Relaxed structures from a DFT study of an adlayer of iPr-amd on Ni/Si-terminated NiSi(010) (axes b < a < c)

They can include metastable forms and reference structures, such as a clean host or a free molecule. Learned potentials proposed many of the starting structures, and made any amorphous part.

A slab (C16H34N4Ni60Si60), relaxed in rev-vdW-DF2 with the first 48 atoms held:
174
Lattice="15.2252 0 0 -4.7476 11.3801 0 0 0 25" pbc="T T F"
Ni 6.304 1.151 6
Ni 13.917 1.151 6
Ni 0.941 2.584 6
Ni 8.554 2.584 6
Si 3.21 2.788 6
Si 10.822 2.788 6
Si -1.292 3.429 6
Si 6.32 3.429 6
Ni 2.184 4.944 6
Ni 9.797 4.944 6
Ni 4.434 6.378 6
Ni 12.046 6.378 6
Si -0.91 6.582 6
Si 6.702 6.582 6
Si 2.2 7.222 6
Si 9.813 7.222 6
Ni -1.936 8.738 6
Ni 5.677 8.738 6
Ni 0.314 10.171 6
Ni 7.926 10.171 6
Si 2.582 10.375 6
Si 10.195 10.375 6
Si -1.92 11.015 6
Si 5.693 11.015 6
Si 4.785 0.365 7.682
Si 12.397 0.365 7.682
Si 0.283 1.005 7.682
Si 7.895 1.005 7.682
Ni 2.552 1.209 7.682
Ni 10.164 1.209 7.682
Ni 4.801 2.643 7.682
Ni 12.414 2.643 7.682
Si 0.665 4.158 7.682
Si 8.277 4.158 7.682
Si 3.775 4.798 7.682
Si 11.388 4.798 7.682
Ni -1.569 5.003 7.682
Ni 6.044 5.003 7.682
Ni 0.681 6.436 7.682
Ni 8.294 6.436 7.682
Si 4.157 7.952 7.682
Si 11.77 7.952 7.682
Si -0.345 8.592 7.682
Si 7.268 8.592 7.682
Ni 1.924 8.796 7.682
Ni 9.537 8.796 7.682
Ni -3.439 10.229 7.682
Ni 4.174 10.229 7.682
Ni 9.783 4.937 9.338
Si 6.681 6.58 9.337
Si 2.192 7.181 9.338
Si 9.812 7.211 9.33
Ni 5.668 8.733 9.329
Ni 0.309 10.16 9.333
Ni 7.916 10.173 9.34
Si 2.576 10.385 9.325
Si 10.18 10.381 9.334
Si 5.707 11.006 9.33
Ni 6.291 1.149 9.365
Ni 13.91 1.153 9.381
Ni 0.935 2.586 9.403
Ni 8.543 2.587 9.398
Si 3.214 2.753 9.382
Si 10.829 2.788 9.37
Si -1.325 3.43 9.379
Si 6.306 3.426 9.369
Ni 2.189 4.915 9.413
Ni 4.431 6.357 9.36
Ni 12.042 6.363 9.362
Si -0.919 6.567 9.367
Ni -1.938 8.725 9.384
Si -1.913 11.02 9.367
Ni 1.944 8.787 10.945
Si 4.796 0.341 11.035
Si 12.377 0.376 11.041
Si 0.34 0.945 11.01
Si 7.916 0.922 11.001
Ni 10.173 1.186 11.016
Si 0.592 4.206 11.031
Si 8.253 4.208 11.035
Si 3.846 4.768 11.045
Si 11.369 4.808 11.028
Ni 8.27 6.478 10.977
Si 4.17 7.985 11.001
Si 11.685 7.963 11
Si -0.311 8.574 11.026
Si 7.257 8.638 11.025
Ni 9.52 8.803 10.982
Ni -3.441 10.216 11.006
Ni 4.189 10.234 10.983
Ni 2.608 1.172 11.129
Ni 4.792 2.625 11.102
Ni 12.379 2.675 11.127
Ni -1.589 4.981 11.111
Ni 6.081 4.983 11.09
Ni 0.636 6.467 11.088
Ni 6.337 0.999 12.536
Ni 13.943 1.107 12.496
Ni 8.448 2.536 12.479
Ni 0.917 2.567 12.472
Ni 2.166 4.933 12.458
Ni 4.439 6.384 12.528
Ni 11.902 6.397 12.533
Ni -1.971 8.629 12.491
Si 10.642 2.891 12.592
Ni 9.736 4.981 12.555
Si 6.667 6.738 12.593
Si 2.334 7.195 12.563
Ni 5.634 8.763 12.585
Ni 0.343 10.103 12.558
Ni 7.908 10.163 12.587
Si -1.818 10.858 12.643
Si 3.182 2.888 12.721
Si 6.276 3.272 12.715
Si -1.057 6.513 12.727
Si 9.789 7.269 12.725
Si 2.621 10.329 12.717
Si 10.172 10.411 12.695
Si 5.758 11.015 12.716
Si -1.213 3.388 12.752
H 7.425 4.91 14.276
H 0.305 7.861 14.317
H 1.795 1.868 14.449
H 12.409 2.282 14.364
N 3.668 2.684 14.515
N 5.796 3.692 14.463
N -1.571 3.891 14.524
N -0.619 6.045 14.486
C 4.745 3.194 15.138
C 6.891 4.464 15.14
H 8.263 2.777 15.172
C 12.835 2.838 15.222
C -1.13 4.994 15.156
C 0.001 7.231 15.176
C 2.496 2.135 15.273
H 1.954 6.275 15.348
H 14.46 1.399 15.377
H 1.527 4.055 15.44
H -1.915 8.241 15.387
H 3.494 0.206 15.471
H 11.182 4.234 15.479
H 5.538 6.133 15.535
C 7.947 3.6 15.833
C 1.307 6.95 15.927
H 1.813 0.239 16.039
C 2.751 0.814 16.01
C 13.628 1.778 15.989
H 10.859 2.574 16.013
C 11.622 3.366 15.993
H 8.828 4.229 16.03
C 6.424 5.657 15.981
H 7.228 6.41 15.984
H 1.846 7.905 16.035
C -0.987 8.097 15.963
C 1.746 3.189 16.083
H -0.534 9.089 16.113
H 12.957 0.927 16.186
H 0.793 2.759 16.414
C 4.771 3.24 16.643
C -1.239 5.065 16.656
H 7.622 3.176 16.794
H -2.165 5.59 16.934
H 1.173 6.537 16.937
H 14.014 2.126 16.959
H 5.793 3.177 17.017
H 2.283 3.533 16.976
H 11.846 3.635 17.034
H 4.335 4.184 17.001
H 6.21 5.397 17.026
H -1.236 7.688 16.951
H 3.084 0.941 17.051
H 4.202 2.418 17.075
H -1.256 4.071 17.105
H -0.403 5.618 17.084

A slab (C16H34N4Ni60Si60), relaxed in rev-vdW-DF2 with the first 48 atoms held:
174
Lattice="15.2252 0 0 -4.7476 11.3801 0 0 0 25" pbc="T T F"
Ni 6.304 1.151 6
Ni 13.917 1.151 6
Ni 0.941 2.584 6
Ni 8.554 2.584 6
Si 3.21 2.788 6
Si 10.822 2.788 6
Si -1.292 3.429 6
Si 6.32 3.429 6
Ni 2.184 4.944 6
Ni 9.797 4.944 6
Ni 4.434 6.378 6
Ni 12.046 6.378 6
Si -0.91 6.582 6
Si 6.702 6.582 6
Si 2.2 7.222 6
Si 9.813 7.222 6
Ni -1.936 8.738 6
Ni 5.677 8.738 6
Ni 0.314 10.171 6
Ni 7.926 10.171 6
Si 2.582 10.375 6
Si 10.195 10.375 6
Si -1.92 11.015 6
Si 5.693 11.015 6
Si 4.785 0.365 7.682
Si 12.397 0.365 7.682
Si 0.283 1.005 7.682
Si 7.895 1.005 7.682
Ni 2.552 1.209 7.682
Ni 10.164 1.209 7.682
Ni 4.801 2.643 7.682
Ni 12.414 2.643 7.682
Si 0.665 4.158 7.682
Si 8.277 4.158 7.682
Si 3.775 4.798 7.682
Si 11.388 4.798 7.682
Ni -1.569 5.003 7.682
Ni 6.044 5.003 7.682
Ni 0.681 6.436 7.682
Ni 8.294 6.436 7.682
Si 4.157 7.952 7.682
Si 11.77 7.952 7.682
Si -0.345 8.592 7.682
Si 7.268 8.592 7.682
Ni 1.924 8.796 7.682
Ni 9.537 8.796 7.682
Ni -3.439 10.229 7.682
Ni 4.174 10.229 7.682
Si -1.313 3.406 9.343
Si 6.3 3.406 9.343
Ni 4.428 6.37 9.337
Ni 12.04 6.371 9.337
Si -0.923 6.596 9.327
Si 6.691 6.596 9.327
Si 2.213 7.202 9.337
Si 9.825 7.202 9.337
Ni 6.292 1.14 9.351
Ni 13.904 1.139 9.351
Ni 0.938 2.568 9.369
Ni 8.551 2.568 9.369
Si 3.205 2.774 9.366
Si 10.818 2.774 9.366
Ni 2.185 4.926 9.375
Ni 9.798 4.926 9.376
Ni -1.947 8.744 9.366
Ni 5.666 8.744 9.367
Ni 0.306 10.175 9.396
Ni 7.919 10.175 9.396
Si 2.593 10.361 9.374
Si 10.205 10.361 9.374
Si -1.936 11.021 9.374
Si 5.677 11.021 9.374
Si 4.767 0.413 11.038
Si 12.38 0.412 11.039
Si 0.294 0.972 11.013
Si 7.907 0.973 11.013
Si 0.617 4.193 10.987
Si 8.229 4.193 10.988
Si 3.799 4.798 11.046
Si 11.411 4.798 11.046
Ni -1.571 5.02 10.965
Ni 6.042 5.019 10.966
Ni 0.679 6.441 11.001
Ni 8.291 6.441 11.003
Si 4.146 7.957 11.028
Si 11.759 7.957 11.028
Si -0.323 8.522 11.007
Si 7.29 8.523 11.008
Ni 1.947 8.758 11.018
Ni 9.56 8.758 11.02
Ni 2.564 1.186 11.109
Ni 10.178 1.186 11.109
Ni 4.76 2.676 11.085
Ni 12.372 2.675 11.085
Ni -3.446 10.246 11.108
Ni 4.167 10.246 11.108
Ni 6.289 1.149 12.537
Ni 13.902 1.149 12.538
Ni 0.862 2.581 12.477
Ni 8.474 2.581 12.478
Ni 2.151 4.877 12.513
Ni 9.764 4.876 12.514
Ni -1.931 8.684 12.526
Ni 5.681 8.684 12.526
Ni 0.284 10.117 12.463
Ni 7.897 10.117 12.466
Si -1.209 3.43 12.606
Si 6.403 3.431 12.609
Ni 4.424 6.366 12.568
Ni 12.038 6.366 12.568
Si 2.484 10.449 12.645
Si 10.097 10.449 12.648
Si 3.089 2.741 12.73
Si 10.702 2.741 12.731
Si -0.921 6.61 12.715
Si 6.691 6.611 12.716
Si 2.263 7.146 12.679
Si 9.876 7.146 12.679
Si -1.819 10.985 12.727
Si 5.793 10.984 12.728
H 4.452 4.098 14.328
H 12.086 4.086 14.325
H -2.559 9.467 14.443
H 5.017 9.478 14.444
N 2.759 0.05 14.53
N 10.363 0.052 14.53
N 3.518 2.287 14.489
N 11.135 2.284 14.488
C 3.163 1.171 15.153
C 10.774 1.171 15.153
C 4.096 3.49 15.184
C 11.727 3.481 15.181
H 2.188 4.534 15.204
H 9.83 4.544 15.211
C -2.365 10.181 15.279
C 5.219 10.19 15.28
H -4.438 10.826 15.437
H 3.157 10.873 15.433
H -0.29 9.573 15.485
H 7.283 9.552 15.497
H 5.968 2.44 15.581
H 13.591 2.413 15.57
C 3.05 4.372 15.872
C 10.693 4.374 15.874
C 5.348 3.231 16.029
C 12.98 3.209 16.022
H -1.633 4.124 16.028
H 5.95 4.152 16.036
C -3.701 10.255 16.023
C 3.881 10.287 16.019
H 3.499 5.358 16.075
H 11.152 5.354 16.076
H 11.133 9.232 16.141
H 3.471 9.271 16.134
C -1.225 9.532 16.067
C 6.345 9.526 16.074
H -1.47 8.47 16.219
H 6.083 8.467 16.227
C 3.275 1.161 16.655
C 10.888 1.159 16.655
H 2.682 3.967 16.826
H 10.326 3.972 16.83
H 4.279 0.822 16.949
H 11.888 0.807 16.948
H -3.632 10.696 17.028
H 3.956 10.724 17.026
H 2.548 0.484 17.101
H 10.153 0.492 17.102
H 3.114 2.154 17.072
H 10.741 2.155 17.072
H 12.761 2.949 17.066
H 5.128 2.97 17.073
H -1.056 9.983 17.054
H 6.516 9.975 17.061

A slab (C16H34N4Ni60Si60), relaxed in rev-vdW-DF2 with the first 48 atoms held:
174
Lattice="15.2252 0 0 -4.7476 11.3801 0 0 0 25" pbc="T T F"
Ni 6.304 1.151 6
Ni 13.917 1.151 6
Ni 0.941 2.584 6
Ni 8.554 2.584 6
Si 3.21 2.788 6
Si 10.822 2.788 6
Si -1.292 3.429 6
Si 6.32 3.429 6
Ni 2.184 4.944 6
Ni 9.797 4.944 6
Ni 4.434 6.378 6
Ni 12.046 6.378 6
Si -0.91 6.582 6
Si 6.702 6.582 6
Si 2.2 7.222 6
Si 9.813 7.222 6
Ni -1.936 8.738 6
Ni 5.677 8.738 6
Ni 0.314 10.171 6
Ni 7.926 10.171 6
Si 2.582 10.375 6
Si 10.195 10.375 6
Si -1.92 11.015 6
Si 5.693 11.015 6
Si 4.785 0.365 7.682
Si 12.397 0.365 7.682
Si 0.283 1.005 7.682
Si 7.895 1.005 7.682
Ni 2.552 1.209 7.682
Ni 10.164 1.209 7.682
Ni 4.801 2.643 7.682
Ni 12.414 2.643 7.682
Si 0.665 4.158 7.682
Si 8.277 4.158 7.682
Si 3.775 4.798 7.682
Si 11.388 4.798 7.682
Ni -1.569 5.003 7.682
Ni 6.044 5.003 7.682
Ni 0.681 6.436 7.682
Ni 8.294 6.436 7.682
Si 4.157 7.952 7.682
Si 11.77 7.952 7.682
Si -0.345 8.592 7.682
Si 7.268 8.592 7.682
Ni 1.924 8.796 7.682
Ni 9.537 8.796 7.682
Ni -3.439 10.229 7.682
Ni 4.174 10.229 7.682
Si -1.313 3.406 9.343
Si 6.3 3.406 9.343
Ni 4.427 6.37 9.337
Ni 12.04 6.37 9.337
Si -0.922 6.595 9.327
Si 6.69 6.596 9.327
Si 2.212 7.202 9.337
Si 9.825 7.202 9.337
Ni 6.292 1.139 9.351
Ni 13.905 1.139 9.351
Ni 0.938 2.568 9.369
Ni 8.55 2.568 9.369
Si 3.205 2.774 9.366
Si 10.818 2.774 9.367
Ni 2.185 4.926 9.376
Ni 9.798 4.926 9.375
Ni -1.947 8.744 9.367
Ni 5.666 8.744 9.367
Ni 0.306 10.175 9.396
Ni 7.919 10.175 9.396
Si 2.592 10.361 9.374
Si 10.205 10.361 9.374
Si -1.936 11.021 9.374
Si 5.677 11.021 9.374
Si 4.768 0.413 11.038
Si 12.381 0.413 11.038
Si 0.294 0.973 11.013
Si 7.907 0.972 11.013
Si 0.615 4.192 10.988
Si 8.228 4.192 10.988
Si 3.798 4.798 11.046
Si 11.411 4.798 11.046
Ni -1.571 5.019 10.966
Ni 6.042 5.019 10.966
Ni 0.678 6.44 11.002
Ni 8.291 6.44 11.001
Si 4.146 7.957 11.028
Si 11.759 7.957 11.028
Si -0.323 8.523 11.008
Si 7.29 8.523 11.007
Ni 1.947 8.758 11.019
Ni 9.56 8.758 11.019
Ni 2.564 1.186 11.109
Ni 10.177 1.186 11.109
Ni 4.76 2.675 11.085
Ni 12.373 2.676 11.085
Ni -3.446 10.246 11.108
Ni 4.167 10.246 11.108
Ni 6.29 1.149 12.538
Ni 13.902 1.149 12.539
Ni 0.86 2.581 12.478
Ni 8.473 2.581 12.477
Ni 2.15 4.877 12.512
Ni 9.763 4.876 12.512
Ni -1.931 8.684 12.526
Ni 5.681 8.684 12.525
Ni 0.285 10.117 12.463
Ni 7.898 10.117 12.463
Si -1.211 3.432 12.611
Si 6.402 3.431 12.61
Ni 4.425 6.366 12.568
Ni 12.037 6.366 12.568
Si 2.486 10.449 12.648
Si 10.098 10.449 12.648
Si 3.089 2.741 12.73
Si 10.701 2.74 12.73
Si -0.921 6.611 12.716
Si 6.692 6.61 12.715
Si 2.263 7.146 12.678
Si 9.876 7.146 12.678
Si -1.818 10.985 12.727
Si 5.794 10.985 12.726
H 4.448 4.1 14.329
H 12.056 4.1 14.332
H -2.547 9.463 14.443
H 5.071 9.46 14.441
N 2.761 0.049 14.53
N 10.372 0.048 14.53
N 3.516 2.288 14.489
N 11.125 2.288 14.49
C 3.162 1.172 15.153
C 10.77 1.171 15.153
C 4.091 3.492 15.184
C 11.698 3.492 15.186
H 2.182 4.533 15.202
H 9.787 4.531 15.2
C -2.356 10.179 15.28
C 5.258 10.176 15.279
H -4.433 10.81 15.435
H 3.18 10.804 15.435
H -0.278 9.583 15.485
H 7.338 9.586 15.485
H 5.965 2.446 15.584
H 13.572 2.447 15.589
C 3.043 4.373 15.871
C 10.648 4.373 15.87
C 5.342 3.235 16.032
C 12.947 3.235 16.037
H -1.679 4.159 16.047
H 5.943 4.158 16.04
C -3.694 10.245 16.022
C 3.92 10.237 16.02
H 3.49 5.359 16.073
H 11.093 5.36 16.072
H 3.537 9.21 16.134
H 11.148 9.22 16.143
C -1.213 9.536 16.066
C 6.403 9.537 16.066
H -1.452 8.471 16.217
H 6.167 8.472 16.218
C 3.272 1.162 16.655
C 10.873 1.163 16.656
H 2.675 3.968 16.825
H 10.279 3.97 16.824
H 4.277 0.828 16.952
H 11.877 0.83 16.958
H -3.628 10.689 17.027
H 3.984 10.675 17.027
H 2.546 0.482 17.1
H 10.147 0.483 17.098
H 3.106 2.156 17.071
H 10.705 2.156 17.07
H 5.121 2.974 17.075
H 12.723 2.972 17.079
H -1.047 9.986 17.054
H 6.567 9.989 17.053

A slab (C24H51N6Ni60Si60), relaxed in rev-vdW-DF2 with the first 48 atoms held:
201
Lattice="15.2252 0 0 -4.7476 11.3801 0 0 0 25" pbc="T T F"
Ni 6.304 1.151 6
Ni 13.917 1.151 6
Ni 0.941 2.584 6
Ni 8.554 2.584 6
Si 3.21 2.788 6
Si 10.822 2.788 6
Si -1.292 3.429 6
Si 6.32 3.429 6
Ni 2.184 4.944 6
Ni 9.797 4.944 6
Ni 4.434 6.378 6
Ni 12.046 6.378 6
Si -0.91 6.582 6
Si 6.702 6.582 6
Si 2.2 7.222 6
Si 9.813 7.222 6
Ni -1.936 8.738 6
Ni 5.677 8.738 6
Ni 0.314 10.171 6
Ni 7.926 10.171 6
Si 2.582 10.375 6
Si 10.195 10.375 6
Si -1.92 11.015 6
Si 5.693 11.015 6
Si 4.785 0.365 7.682
Si 12.397 0.365 7.682
Si 0.283 1.005 7.682
Si 7.895 1.005 7.682
Ni 2.552 1.209 7.682
Ni 10.164 1.209 7.682
Ni 4.801 2.643 7.682
Ni 12.414 2.643 7.682
Si 0.665 4.158 7.682
Si 8.277 4.158 7.682
Si 3.775 4.798 7.682
Si 11.388 4.798 7.682
Ni -1.569 5.003 7.682
Ni 6.044 5.003 7.682
Ni 0.681 6.436 7.682
Ni 8.294 6.436 7.682
Si 4.157 7.952 7.682
Si 11.77 7.952 7.682
Si -0.345 8.592 7.682
Si 7.268 8.592 7.682
Ni 1.924 8.796 7.682
Ni 9.537 8.796 7.682
Ni -3.439 10.229 7.682
Ni 4.174 10.229 7.682
Ni 9.802 4.914 9.328
Si 6.656 6.593 9.313
Si 2.177 7.184 9.331
Si 9.848 7.212 9.309
Ni 0.329 10.158 9.34
Ni 7.892 10.188 9.348
Si 10.135 10.398 9.284
Si -1.868 11.024 9.329
Ni 6.31 1.136 9.386
Ni 13.878 1.156 9.387
Ni 0.923 2.597 9.39
Ni 8.56 2.562 9.392
Si 10.843 2.733 9.41
Si 3.205 2.763 9.368
Si -1.348 3.436 9.392
Si 6.307 3.404 9.357
Ni 2.173 4.919 9.408
Ni 12.049 6.346 9.361
Ni 4.416 6.362 9.355
Si -0.916 6.559 9.361
Ni -1.925 8.716 9.357
Ni 5.673 8.761 9.374
Si 2.617 10.377 9.373
Si 5.667 11.04 9.393
Ni -3.425 10.219 10.841
Ni 8.304 6.452 10.859
Si 4.752 0.353 11.015
Si 0.336 0.975 10.962
Si 0.575 4.203 11.035
Si 8.242 4.192 10.987
Si 3.828 4.747 11.02
Si 11.363 4.799 11.043
Ni 6.07 4.96 11.049
Si 4.133 7.996 10.976
Si 11.709 7.959 10.972
Si -0.345 8.564 11.032
Si 7.345 8.653 11.025
Ni 1.909 8.778 10.959
Ni 9.57 8.833 10.983
Si 12.42 0.318 11.144
Si 7.927 0.962 11.056
Ni 2.587 1.189 11.092
Ni 4.774 2.634 11.099
Ni -1.597 4.986 11.128
Ni 0.63 6.464 11.089
Ni 10.192 1.148 11.192
Ni 12.37 2.658 11.183
Ni 4.186 10.252 11.154
Ni 6.265 1.065 12.509
Ni 14 1.142 12.511
Ni 0.9 2.574 12.486
Ni 8.392 2.608 12.532
Ni 2.168 4.899 12.46
Ni 9.68 4.998 12.539
Ni 4.473 6.364 12.456
Ni 11.89 6.406 12.534
Si 6.751 6.657 12.507
Si 2.361 7.141 12.532
Ni 5.689 8.634 12.477
Ni -2.015 8.652 12.499
Si 10.593 2.933 12.604
Ni 0.191 10.134 12.553
Si 2.415 10.356 12.627
Si 10.338 10.506 12.613
Si -1.99 10.885 12.637
Si 3.157 2.853 12.726
Si -1.067 6.559 12.723
Si 9.76 7.257 12.651
Si 6.232 3.341 12.753
Si -1.232 3.414 12.803
Ni 8.047 10.073 12.782
Si 5.892 10.851 12.77
H 0.589 7.837 14.228
H 8.612 0.13 14.251
H 1.97 1.355 14.42
H 11.94 2.901 14.428
H 6.866 5.396 14.364
N 3.654 2.513 14.512
N 5.643 3.761 14.481
N -1.607 4.059 14.537
N -0.496 6.122 14.459
N 5.792 10.948 14.605
H 9.693 9.011 14.692
N 7.899 9.977 14.762
C 4.698 3.056 15.145
C 0.262 7.241 15.102
C 2.592 1.752 15.245
C 6.415 4.817 15.201
C -1 5.094 15.154
H 4.74 6.182 15.168
C 4.457 11.28 15.16
H 13.611 1.41 15.267
C 12.561 3.295 15.264
H 1.251 3.441 15.345
H 8.286 3.766 15.33
H 3.922 9.177 15.285
H 9.604 2.006 15.376
H 1.991 5.926 15.41
H -1.526 8.456 15.354
C 6.803 10.396 15.356
H 3.933 0.057 15.514
H 11.355 5.087 15.508
C 9.026 9.348 15.503
H 8.042 7.433 15.586
H 2.291 7.646 15.698
H 10.249 11.126 15.666
C 1.553 6.842 15.836
C 3.727 10.113 15.833
H 2.642 10.303 15.791
C 5.488 5.817 15.895
C -0.616 8.195 15.918
C 3.07 0.517 16.018
C 9.143 1.197 15.96
C 13.06 2.045 15.979
C 1.651 2.674 16.025
C 7.638 4.357 15.993
H -2.486 11.151 16.014
H 8.085 1.461 16.115
C 11.598 4.17 16.07
H -0.051 9.126 16.087
H 10.659 3.617 16.212
H 6.073 6.684 16.235
C 8.67 8.055 16.241
H 12.194 1.473 16.342
H 8.209 5.243 16.307
C 9.886 10.318 16.319
H 0.805 2.08 16.402
H 9.599 7.494 16.436
C 4.896 2.79 16.616
H 5.404 1.815 16.711
C -0.867 5.079 16.656
H 10.765 9.771 16.698
H 13.713 2.252 16.84
H 4.953 5.41 16.765
C 6.595 10.243 16.845
H 9.623 1.151 16.949
H 2.124 3.175 16.883
H 7.417 3.763 16.891
H 0.172 5.278 16.933
H 1.413 6.716 16.92
H -0.896 7.791 16.901
H 4.002 9.974 16.888
H 3.329 0.724 17.066
H 5.535 3.535 17.083
H -1.137 4.109 17.07
H 11.966 4.443 17.068
H -1.492 5.852 17.123
H 6.126 9.271 17.06
H 3.96 2.739 17.173
H 8.158 8.2 17.202
H 9.376 10.771 17.182
H 5.947 11.022 17.251
H 7.546 10.28 17.379

A slab (C24H51N6Ni60Si60), relaxed in rev-vdW-DF2 with the first 48 atoms held:
201
Lattice="15.2252 0 0 -4.7476 11.3801 0 0 0 25" pbc="T T F"
Ni 6.304 1.151 6
Ni 13.917 1.151 6
Ni 0.941 2.584 6
Ni 8.554 2.584 6
Si 3.21 2.788 6
Si 10.822 2.788 6
Si -1.292 3.429 6
Si 6.32 3.429 6
Ni 2.184 4.944 6
Ni 9.797 4.944 6
Ni 4.434 6.378 6
Ni 12.046 6.378 6
Si -0.91 6.582 6
Si 6.702 6.582 6
Si 2.2 7.222 6
Si 9.813 7.222 6
Ni -1.936 8.738 6
Ni 5.677 8.738 6
Ni 0.314 10.171 6
Ni 7.926 10.171 6
Si 2.582 10.375 6
Si 10.195 10.375 6
Si -1.92 11.015 6
Si 5.693 11.015 6
Si 4.785 0.365 7.682
Si 12.397 0.365 7.682
Si 0.283 1.005 7.682
Si 7.895 1.005 7.682
Ni 2.552 1.209 7.682
Ni 10.164 1.209 7.682
Ni 4.801 2.643 7.682
Ni 12.414 2.643 7.682
Si 0.665 4.158 7.682
Si 8.277 4.158 7.682
Si 3.775 4.798 7.682
Si 11.388 4.798 7.682
Ni -1.569 5.003 7.682
Ni 6.044 5.003 7.682
Ni 0.681 6.436 7.682
Ni 8.294 6.436 7.682
Si 4.157 7.952 7.682
Si 11.77 7.952 7.682
Si -0.345 8.592 7.682
Si 7.268 8.592 7.682
Ni 1.924 8.796 7.682
Ni 9.537 8.796 7.682
Ni -3.439 10.229 7.682
Ni 4.174 10.229 7.682
Ni 9.801 4.915 9.328
Si 6.656 6.593 9.314
Si 2.178 7.183 9.33
Si 9.846 7.213 9.31
Ni 0.328 10.158 9.34
Ni 7.892 10.188 9.348
Si 10.134 10.398 9.284
Si -1.869 11.024 9.329
Ni 6.309 1.137 9.386
Ni 13.878 1.157 9.387
Ni 0.923 2.597 9.39
Ni 8.56 2.563 9.392
Si 10.842 2.734 9.41
Si 3.204 2.764 9.368
Si -1.348 3.436 9.392
Si 6.307 3.405 9.358
Ni 2.173 4.919 9.408
Ni 12.049 6.347 9.36
Ni 4.417 6.362 9.354
Si -0.916 6.559 9.361
Ni -1.926 8.716 9.357
Ni 5.673 8.761 9.374
Si 2.616 10.378 9.371
Si 5.667 11.04 9.392
Ni -3.427 10.219 10.842
Ni 8.304 6.453 10.862
Si 4.752 0.354 11.014
Si 0.335 0.974 10.963
Si 0.575 4.205 11.036
Si 8.242 4.194 10.987
Si 3.828 4.748 11.02
Si 11.363 4.8 11.043
Ni 6.069 4.961 11.05
Si 4.131 7.996 10.975
Si 11.707 7.959 10.973
Si -0.345 8.563 11.031
Si 7.343 8.654 11.026
Ni 1.908 8.778 10.957
Ni 9.569 8.833 10.985
Si 12.419 0.319 11.143
Si 7.926 0.962 11.055
Ni 2.586 1.19 11.091
Ni 4.773 2.634 11.098
Ni -1.597 4.986 11.127
Ni 0.63 6.465 11.089
Ni 10.191 1.15 11.188
Ni 12.37 2.659 11.182
Ni 4.184 10.252 11.151
Ni 6.266 1.064 12.509
Ni 13.999 1.143 12.512
Ni 0.899 2.575 12.485
Ni 8.392 2.608 12.531
Ni 2.169 4.901 12.461
Ni 9.68 4.998 12.539
Ni 4.471 6.365 12.457
Ni 11.89 6.407 12.535
Si 6.748 6.659 12.507
Si 2.36 7.145 12.536
Ni 5.686 8.636 12.477
Ni -2.015 8.652 12.497
Si 10.593 2.933 12.603
Ni 0.191 10.134 12.551
Si 2.416 10.353 12.627
Si 10.335 10.506 12.614
Si -1.99 10.884 12.634
Si 3.156 2.853 12.725
Si -1.067 6.56 12.724
Si 9.76 7.257 12.653
Si 6.232 3.341 12.753
Si -1.232 3.415 12.803
Ni 8.042 10.075 12.783
Si 5.887 10.854 12.767
H 8.61 0.158 14.243
H 0.588 7.843 14.23
H 1.978 1.338 14.413
H 11.931 2.922 14.431
H 6.847 5.408 14.365
N 3.656 2.506 14.509
N 5.642 3.759 14.481
N -1.602 4.061 14.536
N -0.494 6.125 14.46
N 5.784 10.961 14.601
H 9.681 9.016 14.699
N 7.89 9.987 14.763
C 4.699 3.05 15.143
C 0.256 7.249 15.104
C 2.597 1.738 15.24
C 6.403 4.822 15.202
C -0.988 5.093 15.154
H 4.713 6.169 15.17
C 4.451 11.308 15.153
H 13.586 1.412 15.268
C 12.559 3.31 15.266
H 1.251 3.422 15.339
H 8.29 3.799 15.327
H -1.534 8.463 15.333
H 3.899 9.209 15.292
H 9.617 2.032 15.361
H 1.995 5.951 15.425
C 6.792 10.409 15.355
H 3.944 0.048 15.509
H 11.357 5.105 15.492
C 9.012 9.355 15.508
H 8.018 7.446 15.589
H 2.274 7.672 15.72
H 10.239 11.13 15.674
C 1.543 6.861 15.849
C 3.711 10.15 15.833
H 2.627 10.348 15.786
C 9.148 1.229 15.947
C 5.465 5.812 15.896
C -0.633 8.202 15.909
C 3.079 0.504 16.012
C 13.043 2.054 15.98
C 1.651 2.654 16.019
C 7.632 4.375 15.993
H -2.474 11.135 16.006
H 8.093 1.502 16.1
C 11.607 4.2 16.07
H -0.07 9.132 16.087
H 10.671 3.651 16.237
H 6.042 6.686 16.236
C 8.649 8.064 16.244
H 12.172 1.492 16.346
H 8.189 5.269 16.313
C 9.872 10.323 16.326
H 0.804 2.057 16.391
H 9.574 7.498 16.44
C 4.898 2.782 16.613
H 5.397 1.802 16.707
C -0.828 5.061 16.652
H 10.749 9.775 16.708
H 13.701 2.254 16.84
H 4.936 5.399 16.767
C 6.579 10.258 16.843
H 9.628 1.182 16.937
H 2.119 3.154 16.881
H 7.418 3.773 16.886
H 0.227 5.198 16.907
H 1.392 6.729 16.931
H -0.927 7.798 16.888
H 3.982 10.017 16.889
H 3.335 0.711 17.061
H 5.545 3.521 17.079
H -1.142 4.105 17.066
H 11.99 4.494 17.055
H -1.397 5.864 17.14
H 6.101 9.29 17.055
H 3.962 2.738 17.173
H 8.135 8.211 17.205
H 9.36 10.778 17.186
H 5.935 11.042 17.247
H 7.528 10.287 17.38
